Relaxed structures from a DFT study of these cases:
- tetrakis(dimethylamido)zirconium adsorbed on TiN(111), with a full layer of O in the places of the next N, and H on one O in three
- the reaction O-H* + Zr(NMe2)4 → O-Zr(NMe2)3* + HNMe2 (Zr(NMe2)4 = tetrakis(dimethylamido)zirconium) on TiN(111), with a full layer of O in the places of the next N, and H on one O in three

They can include metastable forms and reference structures, such as a clean host or a free molecule. Learned potentials proposed many of the starting structures, and made any amorphous part.

A slab (C8H28N40O24Ti48Zr), relaxed in r2SCAN+rVV10 with the first 48 atoms held:
149
Lattice="10.3475 0 0 -5.1737 8.9612 0 0 0 32.5" pbc="T T F"
O 1.725 0 6
O 6.898 0 6
O -0.862 1.494 6
O 4.312 1.494 6
O 1.725 2.987 6
O 6.898 2.987 6
O -0.862 4.481 6
O 4.312 4.481 6
O -3.449 5.974 6
O 1.725 5.974 6
O -0.862 7.468 6
O 4.312 7.468 6
Ti 3.449 0 6.95
Ti 8.623 0 6.95
Ti 0.862 1.494 6.95
Ti 6.036 1.494 6.95
Ti -1.725 2.987 6.95
Ti 3.449 2.987 6.95
Ti 0.862 4.481 6.95
Ti 6.036 4.481 6.95
Ti -1.725 5.974 6.95
Ti 3.449 5.974 6.95
Ti -4.312 7.468 6.95
Ti 0.862 7.468 6.95
N 0 0 8.17
N 5.174 0 8.17
N 2.587 1.494 8.17
N 7.761 1.494 8.17
N 0 2.987 8.17
N 5.174 2.987 8.17
N -2.587 4.481 8.17
N 2.587 4.481 8.17
N 0 5.974 8.17
N 5.174 5.974 8.17
N -2.587 7.468 8.17
N 2.587 7.468 8.17
Ti 1.725 0 9.389
Ti 6.898 0 9.389
Ti -0.862 1.494 9.389
Ti 4.312 1.494 9.389
Ti 1.725 2.987 9.389
Ti 6.898 2.987 9.389
Ti -0.862 4.481 9.389
Ti 4.312 4.481 9.389
Ti -3.449 5.974 9.389
Ti 1.725 5.974 9.389
Ti -0.862 7.468 9.389
Ti 4.312 7.468 9.389
N 0.861 1.499 10.612
N 6.032 1.496 10.612
N -1.724 2.988 10.612
N 3.453 2.987 10.612
N 0.861 4.476 10.613
N 6.034 4.476 10.612
N -1.726 5.976 10.614
N 3.449 5.974 10.611
N -4.306 7.465 10.612
N 0.866 7.469 10.614
N -1.725 8.959 10.612
N 3.443 8.958 10.612
Ti 2.585 1.495 11.834
Ti 7.755 1.494 11.838
Ti -0.01 2.991 11.842
Ti 2.585 4.477 11.835
Ti 7.756 4.483 11.836
Ti 0.001 5.974 11.841
Ti 5.175 5.974 11.836
Ti -2.58 7.474 11.846
Ti 2.594 7.454 11.843
Ti 0.003 8.958 11.835
Ti 5.173 8.957 11.826
Ti 5.174 2.985 11.856
N 6.893 -0.001 13.072
N -0.852 1.502 13.057
N 4.321 1.503 13.069
N 1.725 2.99 13.07
N 6.883 2.981 13.064
N -0.852 4.467 13.067
N 4.315 4.467 13.063
N -3.448 5.971 13.073
N 1.726 5.989 13.063
N -0.878 7.464 13.068
N 4.298 7.472 13.058
N -3.444 8.944 13.059
Ti 3.493 0.065 14.239
Ti 8.661 0.069 14.235
Ti 0.905 1.422 14.23
Ti 8.544 2.988 14.231
Ti 0.917 4.55 14.248
Ti -1.689 5.894 14.247
Ti 3.474 5.911 14.216
Ti 0.777 7.478 14.248
Ti 5.956 7.463 14.234
Ti 6.039 1.487 14.307
Ti 3.436 2.989 14.289
Ti 6.05 4.474 14.27
O 2.579 1.483 15.234
O 7.771 1.482 15.236
O -0.001 0 15.268
O 5.168 0.001 15.291
O 2.6 4.486 15.296
O 7.758 4.475 15.286
O 0.001 5.972 15.272
O 5.165 5.977 15.266
O 0.001 2.99 15.364
O -2.585 7.462 15.372
O 2.586 7.468 15.375
O 5.162 2.988 15.452
H -0.032 2.992 16.325
H -2.538 7.506 16.333
H 2.563 7.476 16.338
H 4.762 5.266 16.748
H 1.457 1.886 17.27
H 8.946 1.66 17.353
H 8.345 3.327 17.426
H 2.398 3.351 17.477
H 6.961 5.14 17.499
N 4.871 4.994 17.74
H -2.943 8.812 17.734
Zr 5.093 2.688 17.836
C 2.197 2.368 17.921
C 8.305 2.352 17.919
H 2.23 8.77 17.872
N 3.398 1.562 17.972
N 6.952 1.863 17.961
H 6.162 6.655 17.955
H 2.822 5.331 18.075
C 6.173 5.571 18.123
H -1.225 8.501 18.082
C 3.105 0.196 18.312
H 3.869 6.721 18.44
C 6.877 0.537 18.513
C 3.782 5.628 18.495
H 5.838 0.196 18.594
H 8.735 2.447 18.931
H 1.733 2.52 18.91
H 6.373 5.376 19.175
H 2.847 0.067 19.376
H 7.316 0.477 19.522
H 3.832 5.32 19.54
N 5.11 2.947 19.936
H 7.169 3.377 20.066
H 3.092 2.503 20.334
C 6.287 3.296 20.701
C 3.994 2.827 20.847
H 6.169 4.256 21.236
H 3.766 3.775 21.367
H 6.499 2.542 21.476
H 4.21 2.093 21.64

A slab (C8H28N40O24Ti48Zr), relaxed in r2SCAN+rVV10 with the first 48 atoms held:
149
Lattice="10.3475 0 0 -5.1737 8.9612 0 0 0 32.5" pbc="T T F"
O 1.725 0 6
O 6.898 0 6
O -0.862 1.494 6
O 4.312 1.494 6
O 1.725 2.987 6
O 6.898 2.987 6
O -0.862 4.481 6
O 4.312 4.481 6
O -3.449 5.974 6
O 1.725 5.974 6
O -0.862 7.468 6
O 4.312 7.468 6
Ti 3.449 0 6.95
Ti 8.623 0 6.95
Ti 0.862 1.494 6.95
Ti 6.036 1.494 6.95
Ti -1.725 2.987 6.95
Ti 3.449 2.987 6.95
Ti 0.862 4.481 6.95
Ti 6.036 4.481 6.95
Ti -1.725 5.974 6.95
Ti 3.449 5.974 6.95
Ti -4.312 7.468 6.95
Ti 0.862 7.468 6.95
N 0 0 8.17
N 5.174 0 8.17
N 2.587 1.494 8.17
N 7.761 1.494 8.17
N 0 2.987 8.17
N 5.174 2.987 8.17
N -2.587 4.481 8.17
N 2.587 4.481 8.17
N 0 5.974 8.17
N 5.174 5.974 8.17
N -2.587 7.468 8.17
N 2.587 7.468 8.17
Ti 1.725 0 9.389
Ti 6.898 0 9.389
Ti -0.862 1.494 9.389
Ti 4.312 1.494 9.389
Ti 1.725 2.987 9.389
Ti 6.898 2.987 9.389
Ti -0.862 4.481 9.389
Ti 4.312 4.481 9.389
Ti -3.449 5.974 9.389
Ti 1.725 5.974 9.389
Ti -0.862 7.468 9.389
Ti 4.312 7.468 9.389
N 3.449 0.001 10.611
N 0.862 1.491 10.611
N 6.036 1.496 10.611
N -1.722 2.986 10.613
N 3.448 2.987 10.611
N 0.86 4.479 10.613
N 6.035 4.48 10.613
N -1.724 5.977 10.613
N 3.445 5.974 10.616
N -4.31 7.464 10.612
N 0.865 7.471 10.615
N 3.449 8.955 10.616
Ti 5.173 0.002 11.839
Ti 2.585 1.496 11.817
Ti 7.758 1.486 11.83
Ti 0.007 2.975 11.848
Ti -2.587 4.482 11.822
Ti 2.583 4.479 11.844
Ti 0.009 5.975 11.834
Ti 5.165 5.98 11.833
Ti -5.171 8.959 11.84
Ti 5.166 2.987 11.85
Ti -2.585 7.475 11.852
Ti 2.585 7.462 11.851
N -0.861 1.502 13.051
N 4.312 1.491 13.057
N 1.723 2.985 13.057
N 6.9 2.984 13.06
N -0.868 4.487 13.062
N 4.318 4.473 13.052
N 1.73 5.983 13.079
N 6.897 5.973 13.064
N -0.872 7.461 13.055
N 4.303 7.463 13.081
N -3.453 8.96 13.058
N 1.73 8.954 13.077
Ti 3.466 0 14.223
Ti 8.677 0.067 14.249
Ti 0.848 1.467 14.222
Ti 3.438 3.006 14.219
Ti 0.874 4.514 14.246
Ti 0.774 7.476 14.247
Ti 6.062 1.468 14.268
Ti 8.591 2.992 14.268
Ti 6.058 4.497 14.265
Ti 3.478 5.885 14.255
Ti -1.724 5.963 14.294
Ti 6.007 7.451 14.273
O 0.014 0.001 15.306
O 5.167 0.016 15.295
O 7.762 1.493 15.282
O -0.01 2.986 15.253
O 5.183 2.984 15.259
O 2.573 4.432 15.344
O -2.585 4.48 15.283
O -0.004 5.973 15.281
O 5.172 5.969 15.283
O -2.597 7.471 15.265
O 2.585 7.466 15.391
O 2.596 1.487 15.533
H 2.576 7.504 16.35
H 4.795 2.947 16.613
H 0.33 2.952 16.567
H -2.685 8.261 16.618
H -0.602 8.287 17.339
Zr 2.537 1.897 17.539
H 3.696 4.913 17.51
H 5.681 8.029 17.482
H -0.549 4.707 17.608
H 5.446 4.847 17.55
H 1.188 4.952 17.6
N -2.654 8.567 17.626
N 0.579 2.936 17.659
N 4.498 2.97 17.673
H -0.407 1.082 17.78
H 5.65 1.231 17.945
H 8.891 2.476 17.947
C 0.392 4.348 18.038
C 4.542 4.413 17.986
H -1.428 6.894 18.026
C -1.364 7.986 18.062
C -0.475 2.077 18.224
H 6.533 2.74 18.158
C -3.846 7.897 18.189
H -3.653 6.823 18.277
C 5.579 2.24 18.354
H 0.372 4.464 19.123
H 4.532 4.575 19.065
H -1.085 8.307 19.063
H -4.125 8.299 19.161
H -0.383 2.01 19.311
H 5.396 2.191 19.43
H 2.49 3.7 19.369
N 2.561 1.592 19.62
C 2.529 2.938 20.157
H -2.536 8.595 20.395
C 2.62 0.668 20.725
H 1.645 3.107 20.793
H 3.421 3.165 20.763
H 3.517 0.836 21.343
H 1.753 0.788 21.395

A slab (C8H28N40O24Ti48Zr), relaxed in r2SCAN+rVV10 with the first 48 atoms held:
149
Lattice="10.3475 0 0 -5.1737 8.9612 0 0 0 32.5" pbc="T T F"
O 1.725 0 6
O 6.898 0 6
O -0.862 1.494 6
O 4.312 1.494 6
O 1.725 2.987 6
O 6.898 2.987 6
O -0.862 4.481 6
O 4.312 4.481 6
O -3.449 5.974 6
O 1.725 5.974 6
O -0.862 7.468 6
O 4.312 7.468 6
Ti 3.449 0 6.95
Ti 8.623 0 6.95
Ti 0.862 1.494 6.95
Ti 6.036 1.494 6.95
Ti -1.725 2.987 6.95
Ti 3.449 2.987 6.95
Ti 0.862 4.481 6.95
Ti 6.036 4.481 6.95
Ti -1.725 5.974 6.95
Ti 3.449 5.974 6.95
Ti -4.312 7.468 6.95
Ti 0.862 7.468 6.95
N 0 0 8.17
N 5.174 0 8.17
N 2.587 1.494 8.17
N 7.761 1.494 8.17
N 0 2.987 8.17
N 5.174 2.987 8.17
N -2.587 4.481 8.17
N 2.587 4.481 8.17
N 0 5.974 8.17
N 5.174 5.974 8.17
N -2.587 7.468 8.17
N 2.587 7.468 8.17
Ti 1.725 0 9.389
Ti 6.898 0 9.389
Ti -0.862 1.494 9.389
Ti 4.312 1.494 9.389
Ti 1.725 2.987 9.389
Ti 6.898 2.987 9.389
Ti -0.862 4.481 9.389
Ti 4.312 4.481 9.389
Ti -3.449 5.974 9.389
Ti 1.725 5.974 9.389
Ti -0.862 7.468 9.389
Ti 4.312 7.468 9.389
N 0.86 1.498 10.612
N 6.034 1.497 10.614
N -1.72 2.987 10.613
N 3.453 2.987 10.612
N 0.86 4.477 10.613
N 6.033 4.476 10.611
N -1.727 5.976 10.612
N 3.447 5.978 10.613
N -4.307 7.467 10.613
N 0.866 7.467 10.613
N -1.727 8.957 10.612
N 3.446 8.956 10.611
Ti 2.585 1.494 11.833
Ti 7.76 1.492 11.834
Ti 2.586 4.479 11.835
Ti 7.758 4.477 11.835
Ti -0.001 5.973 11.835
Ti 5.173 5.974 11.834
Ti -2.586 7.467 11.849
Ti 0 8.959 11.834
Ti 5.173 8.959 11.831
Ti 0.001 2.988 11.852
Ti 5.174 2.988 11.852
Ti 2.588 7.468 11.85
N -0.855 1.502 13.065
N 4.315 1.503 13.066
N 1.711 2.987 13.068
N 6.885 2.986 13.067
N -0.856 4.469 13.067
N 4.317 4.47 13.069
N -3.444 5.983 13.068
N 1.73 5.983 13.069
N -0.875 7.466 13.069
N 4.298 7.465 13.066
N -3.443 8.949 13.065
N 1.73 8.949 13.066
Ti 8.662 0.065 14.243
Ti 0.904 1.423 14.247
Ti 6.075 1.424 14.245
Ti 3.367 2.986 14.249
Ti 8.544 2.984 14.245
Ti 5.955 7.465 14.248
Ti 3.489 0.07 14.25
Ti 0.902 4.548 14.252
Ti 6.076 4.548 14.253
Ti -1.684 5.901 14.25
Ti 3.489 5.904 14.254
Ti 0.78 7.465 14.251
O 2.586 1.489 15.27
O 7.761 1.488 15.268
O 2.585 4.478 15.269
O 7.761 4.477 15.268
O -0.002 5.972 15.27
O 5.174 5.973 15.271
O -0.002 8.959 15.268
O 5.174 8.959 15.258
O -0.002 2.982 15.385
O 5.167 2.989 15.374
O -2.589 7.466 15.383
O 2.588 7.471 15.385
H 0.002 2.976 16.348
H 5.153 2.98 16.339
H -2.586 7.469 16.346
H 2.595 7.493 16.348
H 7.184 2.794 17.215
H 8.939 0.744 17.522
H 5.148 1.148 17.477
H 4.556 8.154 17.862
H 0.3 0.688 17.993
C 9.655 0.246 18.181
C 6.962 3.059 18.256
H 6.302 3.944 18.254
C 5.091 1.562 18.496
H 4.387 2.413 18.479
H 7.909 3.383 18.71
N 6.385 1.954 19
H 4.654 0.79 19.133
N 9.253 0.369 19.56
H 5.091 7.601 20.255
H 0.829 0.153 20.436
Zr 7.638 1.262 20.464
H 2.094 7.164 20.467
C 4.993 8.676 20.472
H 0.452 6.989 21.108
C 1.452 7.398 21.321
H 6.287 3.702 21.513
H 4.639 8.761 21.509
N 8.212 2.868 21.641
H -2.753 4.893 21.558
N 1.408 8.825 21.552
H -0.417 4.1 21.752
H -0.115 2.363 21.902
C 7.267 3.918 21.952
C -0.819 3.159 22.16
H 1.843 6.852 22.194
H -0.45 8.82 22.563
C 5.762 0.199 22.695
H 5.739 1.282 22.85
H 7.126 4.039 23.038
H -0.823 3.26 23.256
H 0.966 8.703 23.622

A slab (C8H28N40O24Ti48Zr), relaxed in r2SCAN+rVV10 with the first 48 atoms held:
149
Lattice="10.3475 0 0 -5.1737 8.9612 0 0 0 32.5" pbc="T T F"
O 1.725 0 6
O 6.898 0 6
O -0.862 1.494 6
O 4.312 1.494 6
O 1.725 2.987 6
O 6.898 2.987 6
O -0.862 4.481 6
O 4.312 4.481 6
O -3.449 5.974 6
O 1.725 5.974 6
O -0.862 7.468 6
O 4.312 7.468 6
Ti 3.449 0 6.95
Ti 8.623 0 6.95
Ti 0.862 1.494 6.95
Ti 6.036 1.494 6.95
Ti -1.725 2.987 6.95
Ti 3.449 2.987 6.95
Ti 0.862 4.481 6.95
Ti 6.036 4.481 6.95
Ti -1.725 5.974 6.95
Ti 3.449 5.974 6.95
Ti -4.312 7.468 6.95
Ti 0.862 7.468 6.95
N 0 0 8.17
N 5.174 0 8.17
N 2.587 1.494 8.17
N 7.761 1.494 8.17
N 0 2.987 8.17
N 5.174 2.987 8.17
N -2.587 4.481 8.17
N 2.587 4.481 8.17
N 0 5.974 8.17
N 5.174 5.974 8.17
N -2.587 7.468 8.17
N 2.587 7.468 8.17
Ti 1.725 0 9.389
Ti 6.898 0 9.389
Ti -0.862 1.494 9.389
Ti 4.312 1.494 9.389
Ti 1.725 2.987 9.389
Ti 6.898 2.987 9.389
Ti -0.862 4.481 9.389
Ti 4.312 4.481 9.389
Ti -3.449 5.974 9.389
Ti 1.725 5.974 9.389
Ti -0.862 7.468 9.389
Ti 4.312 7.468 9.389
N 0.86 1.493 10.611
N 6.033 1.495 10.615
N -1.721 2.989 10.612
N 3.449 2.987 10.612
N 0.863 4.482 10.61
N 6.035 4.475 10.612
N -1.723 5.977 10.615
N 3.447 5.975 10.612
N -4.309 7.464 10.614
N 0.864 7.469 10.611
N -1.729 8.957 10.615
N 3.449 8.96 10.612
Ti 2.588 1.493 11.839
Ti 7.758 1.495 11.823
Ti 2.59 4.478 11.819
Ti 7.752 4.484 11.833
Ti 0.004 5.972 11.837
Ti 5.173 5.966 11.841
Ti -5.164 8.956 11.826
Ti -0.008 8.955 11.832
Ti 0.01 2.996 11.851
Ti 5.16 2.988 11.852
Ti -2.593 7.462 11.852
Ti 2.585 7.469 11.855
N 4.319 1.504 13.061
N 9.479 1.486 13.06
N 1.715 2.985 13.05
N 6.9 2.987 13.069
N -0.863 4.469 13.056
N 4.311 4.478 13.064
N -3.438 5.99 13.073
N 1.72 5.966 13.062
N -0.866 7.47 13.078
N 4.304 7.469 13.053
N -3.445 8.953 13.076
N 1.726 8.954 13.059
Ti 6.083 1.428 14.246
Ti 3.387 2.978 14.21
Ti 0.856 4.495 14.249
Ti 6.079 4.547 14.233
Ti -1.669 5.905 14.247
Ti 3.466 5.964 14.226
Ti 8.63 0.014 14.285
Ti 3.481 0.086 14.252
Ti 0.863 1.456 14.253
Ti 8.608 2.983 14.288
Ti 0.834 7.472 14.275
Ti 5.946 7.457 14.252
O 0.003 2.973 15.244
O 2.579 1.513 15.308
O 7.764 1.495 15.282
O 5.176 2.991 15.299
O 7.762 4.475 15.28
O 0.011 5.97 15.299
O 5.154 5.959 15.307
O 2.588 7.47 15.251
O -0.003 8.96 15.283
O 5.171 8.959 15.287
O -2.588 7.466 15.386
O 2.577 4.473 15.523
H 4.977 3.143 16.268
H -2.579 7.455 16.346
H 0.756 2.919 16.62
H 2.794 6.89 16.639
H 6.631 4.026 17.485
N 0.938 3.068 17.645
Zr 2.823 4.339 17.649
H -0.588 4.525 17.634
H 0.621 6.503 17.63
H 1.276 8.126 17.566
H 4.238 1.313 17.676
H 5.942 1.724 17.66
H -1.154 2.863 17.737
N 2.738 6.612 17.662
H 2.149 1.355 17.787
N 4.646 3.375 17.836
H 5.498 5.305 17.85
H 4.741 7.226 17.787
H 0.431 1.046 17.976
C 1.408 7.145 18.034
C 4.979 1.981 18.12
C -0.383 3.556 18.091
C 5.765 4.276 18.112
C 1.233 1.748 18.229
C 3.806 7.375 18.328
H 3.572 8.444 18.289
H 1.322 7.231 19.115
H 5.047 1.787 19.199
H -0.419 3.623 19.176
H 6.063 4.248 19.168
H 1.339 1.835 19.312
H 3.909 7.058 19.368
N 2.577 4.43 19.751
H 0.668 5.338 19.821
H 4.403 3.501 20.259
C 1.448 4.969 20.483
C 3.527 3.934 20.731
H 0.996 4.207 21.139
H 1.751 5.802 21.139
H 3.072 3.163 21.373
H 3.866 4.738 21.405

A slab (C8H28N40O24Ti48Zr), relaxed in r2SCAN+rVV10 with the first 48 atoms held:
149
Lattice="10.3475 0 0 -5.1737 8.9612 0 0 0 32.5" pbc="T T F"
O 1.725 0 6
O 6.898 0 6
O -0.862 1.494 6
O 4.312 1.494 6
O 1.725 2.987 6
O 6.898 2.987 6
O -0.862 4.481 6
O 4.312 4.481 6
O -3.449 5.974 6
O 1.725 5.974 6
O -0.862 7.468 6
O 4.312 7.468 6
Ti 3.449 0 6.95
Ti 8.623 0 6.95
Ti 0.862 1.494 6.95
Ti 6.036 1.494 6.95
Ti -1.725 2.987 6.95
Ti 3.449 2.987 6.95
Ti 0.862 4.481 6.95
Ti 6.036 4.481 6.95
Ti -1.725 5.974 6.95
Ti 3.449 5.974 6.95
Ti -4.312 7.468 6.95
Ti 0.862 7.468 6.95
N 0 0 8.17
N 5.174 0 8.17
N 2.587 1.494 8.17
N 7.761 1.494 8.17
N 0 2.987 8.17
N 5.174 2.987 8.17
N -2.587 4.481 8.17
N 2.587 4.481 8.17
N 0 5.974 8.17
N 5.174 5.974 8.17
N -2.587 7.468 8.17
N 2.587 7.468 8.17
Ti 1.725 0 9.389
Ti 6.898 0 9.389
Ti -0.862 1.494 9.389
Ti 4.312 1.494 9.389
Ti 1.725 2.987 9.389
Ti 6.898 2.987 9.389
Ti -0.862 4.481 9.389
Ti 4.312 4.481 9.389
Ti -3.449 5.974 9.389
Ti 1.725 5.974 9.389
Ti -0.862 7.468 9.389
Ti 4.312 7.468 9.389
N 8.623 -0.001 10.619
N 0.862 1.494 10.611
N 6.03 1.497 10.614
N -1.721 2.987 10.61
N 3.451 2.989 10.619
N 0.86 4.477 10.609
N 6.033 4.479 10.613
N -1.725 5.97 10.607
N 3.449 5.98 10.615
N -4.308 7.466 10.612
N 0.864 7.468 10.611
N -1.726 8.956 10.611
Ti 5.178 0.005 11.84
Ti 2.595 1.481 11.831
Ti 7.75 1.505 11.838
Ti 2.576 4.492 11.835
Ti 7.754 4.476 11.829
Ti 0.003 5.975 11.827
Ti 5.17 5.973 11.841
Ti -2.581 7.454 11.844
Ti 2.57 7.473 11.845
Ti -5.165 8.949 11.834
Ti 0.004 2.981 11.851
Ti 5.178 2.999 11.853
N -0.857 4.476 13.048
N 6.889 5.986 13.049
N -0.867 7.48 13.041
N -0.858 1.5 13.055
N 4.312 1.493 13.073
N 1.714 2.985 13.059
N 6.892 2.989 13.079
N 4.321 4.462 13.07
N 1.726 5.974 13.075
N 4.311 7.465 13.073
N 1.734 8.945 13.069
N -3.456 8.96 13.071
Ti 8.668 0.073 14.24
Ti 6.075 1.419 14.239
Ti 3.361 2.977 14.242
Ti 6.1 4.542 14.247
Ti 3.502 5.898 14.241
Ti -1.716 5.968 14.186
Ti 0.784 7.435 14.227
Ti 3.426 0.003 14.259
Ti 0.862 1.492 14.302
Ti 8.596 2.988 14.255
Ti 0.865 4.508 14.275
Ti -4.303 7.471 14.296
O -0.004 2.983 15.235
O 5.164 5.971 15.238
O 0.004 0 15.265
O 5.173 0 15.263
O 2.583 1.482 15.279
O 7.759 1.497 15.275
O 2.583 4.485 15.27
O 5.171 2.982 15.374
O -2.537 4.553 15.419
O -0.075 5.974 15.389
O -2.538 7.389 15.403
O 2.59 7.467 15.375
H 5.148 3.009 16.335
H 2.615 7.496 16.335
H -0.654 3.675 16.587
H -0.619 8.293 16.617
Zr -1.936 5.967 17.308
H 4.69 7.143 17.292
H 4.755 4.814 17.408
H -4.199 8.102 17.389
H 1.149 2.966 17.507
H 2.72 0.265 17.625
N -0.704 3.967 17.575
H 1.281 4.717 17.577
N -0.775 7.964 17.586
H 7.924 2.767 17.703
N 6.423 6.044 17.716
H 1.106 7.038 17.804
C 5.638 7.249 17.834
H 1.138 8.818 17.816
H 6.248 3.965 17.9
C 0.722 3.865 17.963
C 5.652 4.872 18.044
C 3.597 0.053 18.235
H -0.943 1.955 18.19
C -1.483 2.907 18.237
C 0.583 7.933 18.15
H 4.177 0.98 18.315
H 5.406 7.49 18.885
H 0.821 3.803 19.044
H 5.318 4.869 19.094
H 0.546 7.921 19.236
H -1.878 8.687 19.232
H -1.677 3.178 19.275
N -1.743 5.933 19.434
H 0.364 5.721 19.513
H 6.602 6.286 19.994
C -0.505 5.749 20.163
C -2.776 6.098 20.437
H -0.511 4.815 20.754
H -0.343 6.562 20.891
H -2.859 5.204 21.08
H -2.544 6.936 21.116

A slab (C8H28N40O24Ti48Zr), relaxed in r2SCAN+rVV10 with the first 48 atoms held:
149
Lattice="10.3475 0 0 -5.1737 8.9612 0 0 0 32.5" pbc="T T F"
O 1.725 0 6
O 6.898 0 6
O -0.862 1.494 6
O 4.312 1.494 6
O 1.725 2.987 6
O 6.898 2.987 6
O -0.862 4.481 6
O 4.312 4.481 6
O -3.449 5.974 6
O 1.725 5.974 6
O -0.862 7.468 6
O 4.312 7.468 6
Ti 3.449 0 6.95
Ti 8.623 0 6.95
Ti 0.862 1.494 6.95
Ti 6.036 1.494 6.95
Ti -1.725 2.987 6.95
Ti 3.449 2.987 6.95
Ti 0.862 4.481 6.95
Ti 6.036 4.481 6.95
Ti -1.725 5.974 6.95
Ti 3.449 5.974 6.95
Ti -4.312 7.468 6.95
Ti 0.862 7.468 6.95
N 0 0 8.17
N 5.174 0 8.17
N 2.587 1.494 8.17
N 7.761 1.494 8.17
N 0 2.987 8.17
N 5.174 2.987 8.17
N -2.587 4.481 8.17
N 2.587 4.481 8.17
N 0 5.974 8.17
N 5.174 5.974 8.17
N -2.587 7.468 8.17
N 2.587 7.468 8.17
Ti 1.725 0 9.389
Ti 6.898 0 9.389
Ti -0.862 1.494 9.389
Ti 4.312 1.494 9.389
Ti 1.725 2.987 9.389
Ti 6.898 2.987 9.389
Ti -0.862 4.481 9.389
Ti 4.312 4.481 9.389
Ti -3.449 5.974 9.389
Ti 1.725 5.974 9.389
Ti -0.862 7.468 9.389
Ti 4.312 7.468 9.389
N 8.623 0 10.613
N 0.862 1.496 10.615
N 6.032 1.495 10.608
N -1.724 2.987 10.61
N 3.447 2.986 10.612
N 0.863 4.476 10.613
N 6.033 4.478 10.609
N -1.724 5.975 10.612
N 3.449 5.978 10.615
N -4.308 7.47 10.616
N 0.867 7.465 10.616
N -1.726 8.956 10.615
Ti 5.183 0.002 11.842
Ti 2.591 1.487 11.838
Ti 7.757 1.489 11.822
Ti 5.163 2.986 11.841
Ti -2.589 4.487 11.817
Ti 2.59 4.483 11.835
Ti 0.002 5.973 11.838
Ti 5.184 5.971 11.843
Ti -2.579 7.459 11.848
Ti 2.598 7.475 11.844
Ti 5.172 8.957 11.844
Ti -0.017 2.987 11.851
N 6.9 2.985 13.043
N 4.311 4.468 13.05
N -0.85 1.494 13.054
N 4.312 1.501 13.054
N 1.737 2.987 13.078
N -0.846 4.478 13.053
N -3.447 5.986 13.067
N 1.718 5.969 13.074
N -0.886 7.455 13.07
N 4.288 7.482 13.074
N -3.453 8.959 13.078
N 1.728 8.95 13.069
Ti 3.479 0.064 14.241
Ti 6.027 1.462 14.236
Ti -1.72 2.987 14.215
Ti 6.035 4.509 14.21
Ti -1.712 5.881 14.243
Ti 3.481 5.913 14.22
Ti 0.77 7.448 14.243
Ti 8.632 0.098 14.255
Ti 0.888 1.491 14.305
Ti 3.463 2.98 14.284
Ti 0.885 4.473 14.325
Ti 5.942 7.48 14.252
O 0.004 8.948 15.241
O -0.011 0.019 15.275
O 2.597 1.487 15.28
O -0.006 2.981 15.264
O 2.607 4.485 15.282
O -0.001 5.957 15.27
O 5.173 5.967 15.258
O 7.687 1.593 15.367
O 5.298 2.978 15.404
O 7.716 4.401 15.388
O -2.591 7.459 15.376
O 2.578 7.468 15.376
H -2.554 7.437 16.339
H 2.567 7.42 16.337
H 4.367 4.577 16.645
H -0.923 2.159 16.726
Zr 6.797 3.151 17.099
H -1.394 5.569 17.116
H 4.523 0.956 17.17
H 8.115 0.221 17.523
H 3.339 2.759 17.582
N 4.612 4.432 17.62
H 9.884 0.179 17.732
N 9.013 2.116 17.659
H 5.468 6.343 17.83
C 8.962 0.688 18.024
H 3.693 6.31 17.964
C 4.982 0.781 18.14
H -0.117 3.776 18.056
C -1.86 5.685 18.092
H 0.197 8.711 18.136
C 3.518 3.64 18.195
H 2.588 4.222 18.228
C 4.622 5.775 18.21
H -2.318 6.695 18.158
N 6.038 1.738 18.413
N 7.512 4.658 18.36
C -0.368 2.822 18.513
H 0.554 2.237 18.62
H -1.054 5.692 18.844
H 4.199 0.829 18.913
H 8.824 0.594 19.1
H 3.783 3.327 19.207
H 4.683 5.706 19.295
H -0.793 2.999 19.502
C 7.089 4.763 19.742
C 6.498 1.556 19.774
H 6.742 0.502 19.975
H 7.385 2.154 19.986
H 6.223 4.135 19.951
H 6.82 5.799 19.997
H -2.454 4.471 20.44
H 5.719 1.842 20.5
